Relaxed surfaces of LuWB4 (Pbam)

Miller indices refer to the conventional cell with roughly a = 6.0 Å, b = 11.6 Å, c = 3.5 Å. A slab's termination, or an adsorbate's site, needn't be the most stable one. Unless it was free, the lattice is the bulk crystal's, which may come from another functional.

A (211) slab (80 B, 20 Lu and 20 W atoms), relaxed in r2SCAN:
120
Lattice="9.3154 0 0 2.7427 11.7516 0 0 0 25.4047" pbc="T T F"
B 3.624 5.643 7.728
B 11.954 11.681 7.776
B 4.088 1.461 7.924
B 8.014 5.818 7.904
B 3.79 7.308 7.879
B 7.734 7.466 7.885
B 7.07 11.549 7.889
W 2.176 0.334 8.042
Lu 6.927 1.131 8.033
W 5.83 6.332 8.015
Lu 10.503 6.945 8.015
B 2.986 8.732 8.001
B 8.818 3.068 8.217
B 9.604 1.57 8.449
B 4.622 4.453 8.395
B 3.534 10.337 8.37
Lu 2.284 3.327 8.454
Lu 5.973 9.285 8.477
W 10.6 9.979 8.519
B 9.125 4.701 8.645
B 8.328 10.603 8.637
B 4.98 2.73 8.655
W 6.878 4.067 8.743
B 8.652 8.722 8.662
W 3.351 5.89 9.944
B 1.63 1.188 9.968
B 10.307 5.215 9.964
B 5.322 7.153 10.022
B 4.632 11.051 9.955
B 9.371 11.281 10.016
B 5.629 5.464 10.068
B 9.88 8.388 10.105
W 11.758 11.695 10.062
Lu 4.253 0.66 10.332
B 6.27 2.53 10.265
Lu 7.955 6.532 10.351
W 4.367 3.682 10.747
B 10.638 6.886 10.662
Lu 3.332 8.853 10.709
B 7.012 1.065 10.797
Lu 8.943 2.925 10.778
W 7.975 9.554 10.773
B 10.294 9.969 10.806
B 2.007 4.105 10.886
B 2.351 2.371 11.036
B 6.598 4.278 10.966
B 5.998 8.346 11.048
B 5.679 10.134 10.995
B 2.915 4.991 12.128
B 2.554 6.725 12.075
B 8.232 0.717 12.17
B 11.268 10.655 12.155
B 7.611 4.753 12.324
W 9.896 5.378 12.309
B 6.657 10.827 12.3
W 8.997 11.231 12.329
B 3.575 2.189 12.411
B 7.209 7.976 12.4
Lu 1.561 0.232 12.514
Lu 5.272 6.13 12.488
Lu 6.218 2.493 12.916
Lu 9.929 8.391 12.89
B 4.281 0.647 13.005
B 7.915 6.434 12.994
W 1.594 3.245 13.096
B 3.879 3.87 13.081
W 5.236 9.143 13.076
B 7.575 9.548 13.105
B 3.258 7.906 13.235
B 2.965 9.72 13.25
B 8.936 1.898 13.33
B 8.575 3.632 13.277
B 5.492 0.277 14.357
B 4.892 4.345 14.439
B 9.139 6.252 14.368
B 8.554 10.241 14.41
B 9.483 4.518 14.518
Lu 2.547 5.698 14.627
B 4.477 7.558 14.607
B 3.939 10.405 14.599
W 6.257 10.821 14.632
B 0.852 1.737 14.743
W 7.123 4.941 14.658
Lu 10.9 11.522 14.696
Lu 3.535 2.091 15.054
B 5.22 6.093 15.14
Lu 7.237 7.963 15.072
B 1.61 0.235 15.3
B 5.86 3.159 15.337
W 2.474 8.679 15.343
B 6.168 1.47 15.383
B 1.183 3.408 15.441
B 9.86 7.435 15.436
B 4.862 9.094 15.389
B 9.601 9.324 15.45
W 8.139 2.733 15.461
W 4.612 4.556 16.661
B 6.51 5.893 16.75
B 5.58 11.652 16.743
B 2.365 3.922 16.76
B 5.904 9.772 16.768
W 3.633 10.396 16.885
Lu 8.26 11.089 16.928
B 6.868 4.17 17.009
Lu 9.206 5.296 16.95
B 1.886 7.053 16.956
B 10.699 10.037 17.035
B 2.672 5.555 17.187
Lu 0.986 1.678 17.39
W 5.66 2.291 17.39
Lu 4.563 7.492 17.371
W 9.314 8.289 17.363
B 11.247 11.643 17.404
B 3.756 1.157 17.519
B 7.7 1.315 17.526
B 3.476 2.805 17.501
B 7.402 7.162 17.481
B 7.163 8.825 17.515
B 2.279 8.693 17.628
B 7.866 2.98 17.677

A (041) slab (80 B, 20 Lu and 20 W atoms), relaxed in r2SCAN:
120
Lattice="5.9731 0 0 0 18.3642 0 0 0 25.3459" pbc="T T F"
B 3.618 8.105 7.736
B 5.341 17.287 7.736
B 0.069 3.32 7.905
B 4.351 3.304 7.888
B 2.918 12.502 7.905
B 4.609 12.486 7.888
W 5.203 1.24 8.018
Lu 5.213 5.979 7.985
W 3.757 10.423 8.018
Lu 3.746 15.161 7.985
B 0.731 8.069 8.111
B 2.255 17.252 8.111
B 5.208 8.749 8.275
B 3.752 17.931 8.275
Lu 2.228 1.866 8.433
Lu 0.758 11.048 8.433
W 2.199 6.525 8.513
B 2.23 8.831 8.473
W 0.788 15.707 8.513
B 0.757 18.013 8.473
B 1.246 4.392 8.648
B 3.166 4.359 8.619
B 5.794 13.541 8.619
B 1.741 13.574 8.648
B 4.236 0.798 9.906
B 4.723 9.98 9.906
B 0.213 0.786 9.952
B 3.69 5.479 9.976
W 3.777 7.901 10.009
B 2.773 9.968 9.952
B 5.269 14.661 9.976
W 5.183 17.083 10.009
B 0.785 5.572 10.128
B 2.201 14.754 10.128
Lu 5.229 3.325 10.314
Lu 3.73 12.507 10.314
B 5.184 6.067 10.693
Lu 0.786 8.311 10.709
B 3.776 15.249 10.693
Lu 2.201 17.494 10.709
W 2.206 3.837 10.756
B 2.298 6.199 10.807
W 0.78 13.019 10.756
B 0.689 15.381 10.807
B 3.129 1.644 10.955
B 1.293 1.675 11.011
B 5.831 10.826 10.955
B 1.693 10.857 11.011
B 4.721 7.205 12.08
B 2.847 7.256 12.143
B 0.139 16.439 12.143
B 4.239 16.387 12.08
B 3.673 2.705 12.259
W 3.76 5.075 12.284
B 5.286 11.887 12.259
W 5.199 14.257 12.284
B 0.798 2.822 12.381
B 2.189 12.004 12.381
Lu 5.202 0.579 12.485
Lu 3.758 9.761 12.485
Lu 0.771 5.542 12.861
Lu 2.215 14.724 12.861
B 5.175 3.299 12.965
B 3.784 12.481 12.965
W 2.213 1.046 13.062
B 2.3 3.416 13.087
W 0.774 10.228 13.062
B 0.687 12.598 13.087
B 5.834 8.046 13.203
B 3.126 17.228 13.203
B 1.734 8.097 13.266
B 1.252 17.28 13.266
B 4.68 4.445 14.335
B 4.28 13.627 14.335
B 2.844 4.476 14.391
B 0.142 13.659 14.391
B 5.284 9.104 14.539
B 3.675 18.286 14.539
W 3.767 2.283 14.59
Lu 3.772 6.991 14.637
W 5.193 11.465 14.59
Lu 5.187 16.173 14.637
B 0.789 0.054 14.653
B 2.197 9.236 14.653
Lu 0.744 2.796 15.032
Lu 2.243 11.978 15.032
B 5.188 0.549 15.218
B 3.772 9.731 15.218
W 0.79 7.402 15.337
W 2.196 16.584 15.337
B 2.283 0.642 15.37
B 1.737 5.323 15.44
B 5.76 5.334 15.394
B 0.704 9.824 15.37
B 1.25 14.505 15.44
B 3.2 14.516 15.394
B 4.727 1.729 16.698
B 2.807 1.762 16.727
B 0.179 10.944 16.727
B 4.232 10.911 16.698
W 5.185 8.777 16.833
W 3.774 17.959 16.833
Lu 3.745 4.255 16.913
B 5.216 6.472 16.873
Lu 5.215 13.437 16.913
B 3.744 15.654 16.873
B 2.221 6.554 17.071
B 0.765 15.736 17.071
B 3.718 7.233 17.235
B 5.242 16.415 17.235
W 0.77 4.88 17.328
W 2.216 14.062 17.328
Lu 0.76 0.141 17.361
B 5.904 2.801 17.441
Lu 2.227 9.323 17.361
B 3.055 11.983 17.441
B 1.622 2.817 17.457
B 1.364 11.999 17.457
B 0.632 7.198 17.61
B 2.355 16.38 17.61

A (110) slab (32 B, 8 Lu and 8 W atoms), relaxed in r2SCAN:
48
Lattice="3.5742 0 0 0 12.9817 0 0 0 25.6268" pbc="T T F"
B 1.787 5.398 7.736
Lu 0 7.297 7.668
B 1.787 3.71 8.103
B 1.787 9.141 8.456
W 0 4.616 8.939
Lu 0 1.551 9.033
B 1.787 12.638 9.133
B 1.787 10.807 9.214
B 1.787 6.194 9.362
B 1.787 7.879 9.692
B 1.787 3.301 9.797
W 0 9.411 9.774
W 0 11.87 10.281
B 1.787 4.931 10.569
B 1.787 0.353 10.769
B 1.787 10.446 11.017
B 1.787 2.064 11.074
W 0 3.612 11.295
B 1.787 8.72 11.326
Lu 0 6.692 11.351
B 1.787 11.945 11.942
B 1.787 4.796 12.295
Lu 0 0.87 12.703
B 1.787 2.991 12.692
B 1.787 8.002 12.935
Lu 0 10.123 12.924
B 1.787 6.197 13.332
B 1.787 12.03 13.684
B 1.787 2.273 14.301
Lu 0 4.301 14.276
W 0 7.381 14.331
B 1.787 0.547 14.61
B 1.787 8.929 14.553
B 1.787 10.64 14.858
B 1.787 6.062 15.057
W 0 12.105 15.346
B 1.787 7.692 15.83
W 0 1.582 15.852
B 1.787 3.114 15.935
B 1.787 4.799 16.265
B 1.787 0.186 16.413
B 1.787 11.337 16.494
Lu 0 9.443 16.594
W 0 6.377 16.688
B 1.787 1.852 17.171
B 1.787 7.283 17.524
B 1.787 5.595 17.891
Lu 0 3.697 17.959

A (010) slab (16 B, 4 Lu and 4 W atoms), relaxed in r2SCAN:
24
Lattice="3.5742 0 0 0 5.9731 0 0 0 25.4903" pbc="T T F"
B 1.787 0.055 7.76
B 1.787 1.757 7.794
Lu 0 3.685 8.187
W 0 0.769 8.782
B 1.787 5.243 9.295
B 1.787 2.183 9.553
B 1.787 3.76 10.226
B 1.787 0.675 10.453
W 0 5.183 10.825
Lu 0 2.206 11.583
B 1.787 4.23 12.015
B 1.787 0.119 12.113
B 1.787 3.105 13.378
B 1.787 1.243 13.476
Lu 0 5.193 13.907
W 0 2.197 14.665
B 1.787 3.662 15.038
B 1.787 0.773 15.264
B 1.787 5.169 15.938
B 1.787 2.257 16.195
W 0 3.756 16.709
Lu 0 0.699 17.303
B 1.787 3.041 17.731
B 1.787 4.744 17.696
